Relaxed surfaces of TaW3 (Fm-3m)

Miller indices refer to the conventional cell with roughly a = 6.4 Å. A slab's termination, or an adsorbate's site, needn't be the most stable one. Unless it was free, the lattice is the bulk crystal's, which may come from another functional.

A (110) slab (4 Ta and 12 W atoms), relaxed in RPBE:
16
Lattice="4.5601 0 0 0 6.4489 0 0 0 21.7401" pbc="T T F"
Ta 0 0 7.437
W 2.28 1.637 7.523
W 2.28 4.812 7.523
W 0 3.224 7.582
W 2.28 0 9.695
W 0 1.604 9.725
Ta 2.28 3.224 9.748
W 0 4.845 9.725
Ta 0 0 11.992
W 2.28 1.621 12.015
W 0 3.224 12.045
W 2.28 4.828 12.015
W 2.28 0 14.159
W 0 1.587 14.217
W 0 4.862 14.217
Ta 2.28 3.224 14.303

A (110) slab with O added as an adsorbate (1 O, 8 Ta and 24 W atoms), relaxed in RPBE with the first 16 atoms held:
33
Lattice="4.5601 6.4489 0 -4.5601 6.4489 0 0 0 21.7401" pbc="T T F"
Ta 0 0 6.187
Ta 0 6.449 6.187
W 0 3.224 6.332
W -2.28 4.812 6.273
W 2.28 4.812 6.273
W -2.28 8.086 6.273
W 2.28 8.086 6.273
W 0 9.673 6.332
W -2.28 6.449 8.445
W 2.28 6.449 8.445
W 0 1.604 8.475
Ta -2.28 3.224 8.498
Ta 2.28 3.224 8.498
W 0 4.845 8.475
W 0 8.053 8.475
W 0 11.294 8.475
Ta -4.55 6.45 10.746
Ta -0.001 6.452 10.746
W 0.003 3.215 10.795
W -2.278 4.827 10.78
W 2.285 4.83 10.76
W -2.27 8.069 10.753
W 2.287 8.069 10.758
W -0.001 9.671 10.797
W 0.086 4.858 12.943
W 2.311 6.457 12.907
W 0.005 1.593 12.956
W -2.265 6.44 12.971
W -0.014 8.03 12.955
Ta -2.262 9.665 13.044
W -0.044 11.308 12.986
Ta -2.275 3.248 13.092
O -2.916 4.886 14.208

A (110) slab with O added as an adsorbate (1 O, 8 Ta and 24 W atoms), relaxed in RPBE with the first 16 atoms held:
33
Lattice="4.5601 6.4489 0 -4.5601 6.4489 0 0 0 21.7401" pbc="T T F"
Ta 0 0 6.187
Ta 0 6.449 6.187
W 0 3.224 6.332
W -2.28 4.812 6.273
W 2.28 4.812 6.273
W -2.28 8.086 6.273
W 2.28 8.086 6.273
W 0 9.673 6.332
W -2.28 6.449 8.445
W 2.28 6.449 8.445
W 0 1.604 8.475
Ta -2.28 3.224 8.498
Ta 2.28 3.224 8.498
W 0 4.845 8.475
W 0 8.053 8.475
W 0 11.294 8.475
Ta 0.006 6.449 10.734
W 0.006 3.227 10.783
W -2.285 4.822 10.77
W 2.285 4.826 10.772
Ta 4.558 6.449 10.758
W -2.285 8.076 10.77
W 2.285 8.072 10.772
W 0.006 9.671 10.783
W -2.193 6.449 12.885
W 2.218 6.449 12.95
W 0.003 1.568 13.018
Ta -2.287 3.238 13.045
W 0.027 4.848 12.959
W 0.027 8.05 12.959
Ta -2.287 9.659 13.045
W 0.003 11.33 13.018
O 3.894 6.449 14.194

A (110) slab with O added as an adsorbate (1 O, 8 Ta and 24 W atoms), relaxed in RPBE with the first 16 atoms held:
33
Lattice="4.5601 6.4489 0 -4.5601 6.4489 0 0 0 21.7401" pbc="T T F"
Ta 0 0 6.187
Ta 0 6.449 6.187
W 0 3.224 6.332
W -2.28 4.812 6.273
W 2.28 4.812 6.273
W -2.28 8.086 6.273
W 2.28 8.086 6.273
W 0 9.673 6.332
W -2.28 6.449 8.445
W 2.28 6.449 8.445
W 0 1.604 8.475
Ta -2.28 3.224 8.498
Ta 2.28 3.224 8.498
W 0 4.845 8.475
W 0 8.053 8.475
W 0 11.294 8.475
W -2.28 4.811 10.745
W 2.28 4.846 10.75
W 0.003 3.226 10.802
Ta -4.548 6.451 10.752
Ta -0.012 6.451 10.752
W -2.28 8.073 10.768
W 2.28 8.068 10.773
W -0.003 9.675 10.802
W 2.28 6.46 12.897
W -0.021 1.588 12.992
W -0.016 4.861 12.961
W -2.28 6.41 12.964
W 0.021 8.037 12.992
Ta 2.28 9.653 13.042
W 0.016 11.31 12.961
Ta 2.28 3.252 13.069
O -2.28 8.005 14.207

A (110) slab with CO added as an adsorbate (1 C, 1 O, 8 Ta and 24 W atoms), relaxed in RPBE with the first 16 atoms held:
34
Lattice="4.5601 6.4489 0 -4.5601 6.4489 0 0 0 21.7401" pbc="T T F"
Ta 0 0 6.187
Ta 0 6.449 6.187
W 0 3.224 6.332
W -2.28 4.812 6.273
W 2.28 4.812 6.273
W -2.28 8.086 6.273
W 2.28 8.086 6.273
W 0 9.673 6.332
W -2.28 6.449 8.445
W 2.28 6.449 8.445
W 0 1.604 8.475
Ta -2.28 3.224 8.498
Ta 2.28 3.224 8.498
W 0 4.845 8.475
W 0 8.053 8.475
W 0 11.294 8.475
Ta -0.009 6.467 10.734
Ta 0.005 12.871 10.708
W 0.003 3.231 10.779
W -2.266 4.827 10.773
W 2.271 4.826 10.777
W -2.293 8.071 10.78
W 2.292 8.067 10.781
W -0.006 9.673 10.82
W -2.253 6.456 12.918
W 2.287 6.468 12.901
W 0.002 1.571 13.014
W -0.014 4.884 13.015
W -0.008 8.062 12.963
W 0.022 11.364 12.957
Ta -2.271 3.234 13.084
Ta 2.298 3.264 13.148
C 0.234 3.05 14.313
O 0.912 3.995 14.926

A (110) slab with CO added as an adsorbate (1 C, 1 O, 8 Ta and 24 W atoms), relaxed in RPBE with the first 16 atoms held:
34
Lattice="4.5601 6.4489 0 -4.5601 6.4489 0 0 0 21.7401" pbc="T T F"
Ta 0 0 6.187
Ta 0 6.449 6.187
W 0 3.224 6.332
W -2.28 4.812 6.273
W 2.28 4.812 6.273
W -2.28 8.086 6.273
W 2.28 8.086 6.273
W 0 9.673 6.332
W -2.28 6.449 8.445
W 2.28 6.449 8.445
W 0 1.604 8.475
Ta -2.28 3.224 8.498
Ta 2.28 3.224 8.498
W 0 4.845 8.475
W 0 8.053 8.475
W 0 11.294 8.475
Ta 4.557 6.444 10.725
Ta -0.003 6.454 10.725
W -0.003 3.224 10.8
W -2.277 4.826 10.777
W 2.267 4.829 10.775
W -2.293 8.069 10.775
W 2.283 8.072 10.777
W 0.006 9.673 10.807
W -2.276 6.422 12.898
W 2.284 6.476 12.898
W -0.021 1.575 13.004
W -0.021 4.874 13.004
W -0.028 7.99 12.958
W -0.028 11.357 12.958
Ta -2.256 9.673 13.069
Ta 2.215 9.673 13.17
C -0.647 3.224 14.341
O 0.669 3.224 14.64

A (110) slab with H added as an adsorbate (1 H, 8 Ta and 24 W atoms), relaxed in RPBE with the first 16 atoms held:
33
Lattice="4.5601 6.4489 0 -4.5601 6.4489 0 0 0 21.7401" pbc="T T F"
Ta 0 0 6.187
Ta 0 6.449 6.187
W 0 3.224 6.332
W -2.28 4.812 6.273
W 2.28 4.812 6.273
W -2.28 8.086 6.273
W 2.28 8.086 6.273
W 0 9.673 6.332
W -2.28 6.449 8.445
W 2.28 6.449 8.445
W 0 1.604 8.475
Ta -2.28 3.224 8.498
Ta 2.28 3.224 8.498
W 0 4.845 8.475
W 0 8.053 8.475
W 0 11.294 8.475
Ta 0 0.001 10.741
Ta 0.001 6.446 10.744
W -0.004 3.23 10.796
W -2.284 4.828 10.766
W 2.28 4.827 10.77
W -2.278 8.07 10.764
W 2.284 8.07 10.764
W 0 9.67 10.796
W -2.27 6.463 12.907
W 2.297 6.452 12.932
W -0.013 1.58 12.969
W -0.02 4.866 12.973
W -0.004 8.045 12.966
W 0.032 11.309 12.964
Ta -2.272 3.217 13.059
Ta -2.28 9.668 13.069
H 1.554 4.936 14.074

A (110) slab with H added as an adsorbate (1 H, 8 Ta and 24 W atoms), relaxed in RPBE with the first 16 atoms held:
33
Lattice="4.5601 6.4489 0 -4.5601 6.4489 0 0 0 21.7401" pbc="T T F"
Ta 0 0 6.187
Ta 0 6.449 6.187
W 0 3.224 6.332
W -2.28 4.812 6.273
W 2.28 4.812 6.273
W -2.28 8.086 6.273
W 2.28 8.086 6.273
W 0 9.673 6.332
W -2.28 6.449 8.445
W 2.28 6.449 8.445
W 0 1.604 8.475
Ta -2.28 3.224 8.498
Ta 2.28 3.224 8.498
W 0 4.845 8.475
W 0 8.053 8.475
W 0 11.294 8.475
Ta -4.558 6.45 10.74
Ta 0.003 6.448 10.74
W 0.004 3.224 10.795
W -2.278 4.825 10.767
W 2.282 4.829 10.767
W -2.278 8.068 10.767
W 2.282 8.073 10.767
W -0.003 9.673 10.797
W -2.283 6.449 12.913
W 2.277 6.449 12.913
W 0.012 1.586 12.994
W 0.012 4.863 12.994
W 0.006 8.01 12.968
Ta 2.253 9.673 13.047
W 0.006 11.337 12.968
Ta -2.237 9.673 13.05
H -0.507 3.224 14.046

A (110) slab with H added as an adsorbate (1 H, 8 Ta and 24 W atoms), relaxed in RPBE with the first 16 atoms held:
33
Lattice="4.5601 6.4489 0 -4.5601 6.4489 0 0 0 21.7401" pbc="T T F"
Ta 0 0 6.187
Ta 0 6.449 6.187
W 0 3.224 6.332
W -2.28 4.812 6.273
W 2.28 4.812 6.273
W -2.28 8.086 6.273
W 2.28 8.086 6.273
W 0 9.673 6.332
W -2.28 6.449 8.445
W 2.28 6.449 8.445
W 0 1.604 8.475
Ta -2.28 3.224 8.498
Ta 2.28 3.224 8.498
W 0 4.845 8.475
W 0 8.053 8.475
W 0 11.294 8.475
Ta -0.001 6.449 10.75
Ta 4.558 6.449 10.74
W 0.003 3.225 10.792
W -2.283 4.83 10.767
W 2.281 4.827 10.766
W -2.283 8.067 10.767
W 2.281 8.071 10.766
W 0.003 9.673 10.792
W -2.31 6.449 12.926
W 2.31 6.449 12.905
W 0.009 1.594 12.97
W 0.01 4.853 12.984
W 0.01 8.045 12.984
W 0.009 11.304 12.97
Ta 2.274 3.23 13.055
Ta 2.274 9.668 13.055
H -0.717 6.449 14.025

A (110) slab with OH added as an adsorbate (1 H, 1 O, 8 Ta and 24 W atoms), relaxed in RPBE with the first 16 atoms held:
34
Lattice="4.5601 6.4489 0 -4.5601 6.4489 0 0 0 21.7401" pbc="T T F"
Ta 0 0 6.187
Ta 0 6.449 6.187
W 0 3.224 6.332
W -2.28 4.812 6.273
W 2.28 4.812 6.273
W -2.28 8.086 6.273
W 2.28 8.086 6.273
W 0 9.673 6.332
W -2.28 6.449 8.445
W 2.28 6.449 8.445
W 0 1.604 8.475
Ta -2.28 3.224 8.498
Ta 2.28 3.224 8.498
W 0 4.845 8.475
W 0 8.053 8.475
W 0 11.294 8.475
Ta -4.554 6.446 10.748
Ta 0.002 6.449 10.741
W 0 3.218 10.797
W -2.281 4.826 10.787
W 2.28 4.828 10.758
W -2.271 8.067 10.759
W 2.288 8.067 10.756
W 0 9.675 10.799
W -2.244 6.483 12.939
W 2.313 6.461 12.909
W -0.008 1.606 12.961
W 0.074 4.859 12.957
W -0.014 8.018 12.957
W -0.055 11.31 12.982
Ta -2.258 9.666 13.052
Ta 2.292 9.652 13.092
O -2.972 4.858 14.423
H -3.088 4.965 15.381

A (110) slab with OH added as an adsorbate (1 H, 1 O, 8 Ta and 24 W atoms), relaxed in RPBE with the first 16 atoms held:
34
Lattice="4.5601 6.4489 0 -4.5601 6.4489 0 0 0 21.7401" pbc="T T F"
Ta 0 0 6.187
Ta 0 6.449 6.187
W 0 3.224 6.332
W -2.28 4.812 6.273
W 2.28 4.812 6.273
W -2.28 8.086 6.273
W 2.28 8.086 6.273
W 0 9.673 6.332
W -2.28 6.449 8.445
W 2.28 6.449 8.445
W 0 1.604 8.475
Ta -2.28 3.224 8.498
Ta 2.28 3.224 8.498
W 0 4.845 8.475
W 0 8.053 8.475
W 0 11.294 8.475
Ta -4.554 6.445 10.736
Ta -0.011 6.446 10.742
W 0.008 3.227 10.809
W -2.271 4.826 10.769
W 2.265 4.826 10.777
W -2.273 8.069 10.761
W 2.275 8.067 10.761
W -0.013 9.671 10.8
W -0.021 1.545 12.942
W -2.255 6.457 12.911
W 2.293 6.497 12.875
Ta -2.276 3.223 13.043
W -0.022 8.041 12.964
W 0.004 11.317 12.956
Ta 2.268 3.231 13.137
W -0.022 4.86 13.06
O 1.208 4.21 14.74
H 0.693 3.667 15.363

A (110) slab with OH added as an adsorbate (1 H, 1 O, 8 Ta and 24 W atoms), relaxed in RPBE with the first 16 atoms held:
34
Lattice="4.5601 6.4489 0 -4.5601 6.4489 0 0 0 21.7401" pbc="T T F"
Ta 0 0 6.187
Ta 0 6.449 6.187
W 0 3.224 6.332
W -2.28 4.812 6.273
W 2.28 4.812 6.273
W -2.28 8.086 6.273
W 2.28 8.086 6.273
W 0 9.673 6.332
W -2.28 6.449 8.445
W 2.28 6.449 8.445
W 0 1.604 8.475
Ta -2.28 3.224 8.498
Ta 2.28 3.224 8.498
W 0 4.845 8.475
W 0 8.053 8.475
W 0 11.294 8.475
Ta 0 0.001 10.738
Ta 0 6.45 10.738
W 0.025 3.224 10.811
W -2.28 4.828 10.771
W 2.28 4.826 10.766
W -2.28 8.069 10.761
W 2.28 8.072 10.77
W -0.025 9.673 10.811
W -2.28 6.445 12.89
W 2.28 6.457 12.89
W -0.011 1.583 12.958
Ta -2.28 3.227 13.049
W -0.011 4.874 12.958
W 0.011 8.032 12.958
W 0.011 11.323 12.958
Ta 2.28 3.236 13.357
O 2.28 3.234 15.289
H 2.28 3.94 15.95

A (110) slab (4 Ta and 12 W atoms), relaxed in r2SCAN:
16
Lattice="4.5182 0 0 0 6.3897 0 0 0 21.6773" pbc="T T F"
Ta 0 0 7.435
W 2.259 1.622 7.519
W 2.259 4.768 7.519
W 0 3.195 7.58
W 2.259 0 9.674
W 0 1.59 9.704
Ta 2.259 3.195 9.728
W 0 4.8 9.704
Ta 0 0 11.949
W 2.259 1.605 11.973
W 0 3.195 12.003
W 2.259 4.785 11.973
W 2.259 0 14.097
W 0 1.573 14.158
Ta 2.259 3.195 14.242
W 0 4.816 14.158

A (110) slab with H2O added as an adsorbate (2 H, 1 O, 8 Ta and 24 W atoms), relaxed in r2SCAN with the first 16 atoms held:
35
Lattice="4.5182 6.3897 0 -4.5182 6.3897 0 0 0 21.6773" pbc="T T F"
Ta 0 0 6.185
Ta 0 6.39 6.185
W 0 3.195 6.33
W -2.259 4.768 6.269
W 2.259 4.768 6.269
W -2.259 8.011 6.269
W 2.259 8.011 6.269
W 0 9.585 6.33
W -2.259 6.39 8.424
W 2.259 6.39 8.424
W 0 1.59 8.454
Ta -2.259 3.195 8.478
Ta 2.259 3.195 8.478
W 0 4.8 8.454
W 0 7.979 8.454
W 0 11.19 8.454
Ta 0 -0.001 10.697
W -2.26 4.782 10.721
W 2.26 4.786 10.723
Ta 0 6.39 10.697
W -2.258 7.993 10.723
W 2.259 7.997 10.721
W 0.013 3.195 10.757
W -0.012 9.584 10.758
W -0.003 1.565 12.894
W -0.003 4.825 12.895
W -2.26 6.387 12.85
W 2.258 6.393 12.85
W 0.002 7.955 12.9
W 0.002 11.215 12.9
Ta -2.257 3.194 12.994
Ta -2.252 9.584 13.112
O 2.216 3.205 15.39
H 1.671 2.452 15.662
H 1.743 4.009 15.651

A (110) slab with H2O added as an adsorbate (2 H, 1 O, 8 Ta and 24 W atoms), relaxed in r2SCAN with the first 16 atoms held:
35
Lattice="4.5182 6.3897 0 -4.5182 6.3897 0 0 0 21.6773" pbc="T T F"
Ta 0 0 6.185
Ta 0 6.39 6.185
W 0 3.195 6.33
W -2.259 4.768 6.269
W 2.259 4.768 6.269
W -2.259 8.011 6.269
W 2.259 8.011 6.269
W 0 9.585 6.33
W -2.259 6.39 8.424
W 2.259 6.39 8.424
W 0 1.59 8.454
Ta -2.259 3.195 8.478
Ta 2.259 3.195 8.478
W 0 4.8 8.454
W 0 7.979 8.454
W 0 11.19 8.454
W -2.246 4.782 10.728
W 2.246 4.783 10.727
Ta 0 6.39 10.7
W -2.258 7.992 10.717
W 2.259 7.994 10.717
W 0.002 9.587 10.747
Ta 0.001 12.775 10.695
W -0.001 3.193 10.755
W -2.26 6.398 12.838
W 2.263 6.398 12.836
W 0.002 1.563 12.907
W 0.004 7.969 12.9
W -0.001 11.208 12.91
W -0.006 4.813 13.014
Ta -2.251 9.573 12.969
Ta 2.254 9.572 12.982
O -0.033 4.856 15.312
H 0.43 4.061 15.61
H 0.514 5.616 15.556

A (110) slab with NH3 added as an adsorbate (3 H, 1 N, 8 Ta and 24 W atoms), relaxed in r2SCAN with the first 16 atoms held:
36
Lattice="4.5182 6.3897 0 -4.5182 6.3897 0 0 0 21.6773" pbc="T T F"
Ta 0 0 6.185
Ta 0 6.39 6.185
W 0 3.195 6.33
W -2.259 4.768 6.269
W 2.259 4.768 6.269
W -2.259 8.011 6.269
W 2.259 8.011 6.269
W 0 9.585 6.33
W -2.259 6.39 8.424
W 2.259 6.39 8.424
W 0 1.59 8.454
Ta -2.259 3.195 8.478
Ta 2.259 3.195 8.478
W 0 4.8 8.454
W 0 7.979 8.454
W 0 11.19 8.454
Ta 0 0 10.696
W -2.259 4.782 10.723
W 2.259 4.788 10.721
Ta 0 6.39 10.696
W -2.259 7.992 10.721
W 2.259 7.998 10.723
W 0.017 3.195 10.761
W -0.016 9.585 10.761
W -2.259 6.39 12.849
W 2.259 6.389 12.85
W -0.004 1.562 12.898
W -0.004 4.828 12.898
W 0.005 7.953 12.898
W 0.004 11.216 12.898
Ta -2.258 3.195 12.996
Ta 2.258 3.195 13.141
N 2.239 3.189 15.448
H 1.281 3.259 15.778
H 2.764 3.976 15.815
H -1.877 8.719 15.807

A (110) slab with NH3 added as an adsorbate (3 H, 1 N, 8 Ta and 24 W atoms), relaxed in r2SCAN with the first 16 atoms held:
36
Lattice="4.5182 6.3897 0 -4.5182 6.3897 0 0 0 21.6773" pbc="T T F"
Ta 0 0 6.185
Ta 0 6.39 6.185
W 0 3.195 6.33
W -2.259 4.768 6.269
W 2.259 4.768 6.269
W -2.259 8.011 6.269
W 2.259 8.011 6.269
W 0 9.585 6.33
W -2.259 6.39 8.424
W 2.259 6.39 8.424
W 0 1.59 8.454
Ta -2.259 3.195 8.478
Ta 2.259 3.195 8.478
W 0 4.8 8.454
W 0 7.979 8.454
W 0 11.19 8.454
W -2.26 4.786 10.716
W 2.26 4.786 10.716
Ta 0 6.395 10.697
W -2.276 7.997 10.731
W 2.276 7.997 10.731
W 0 9.581 10.749
Ta 0 12.777 10.698
W 0 3.2 10.753
W -2.256 6.382 12.836
W 2.257 6.381 12.837
W 0.001 4.825 12.904
W 0.001 7.961 12.915
W 0 11.202 12.9
Ta -2.264 3.208 12.977
Ta 2.264 3.207 12.978
W 0 1.571 13.051
N -0.01 1.52 15.341
H 0.151 2.439 15.738
H -3.808 7.277 15.673
H 3.61 7.567 15.668
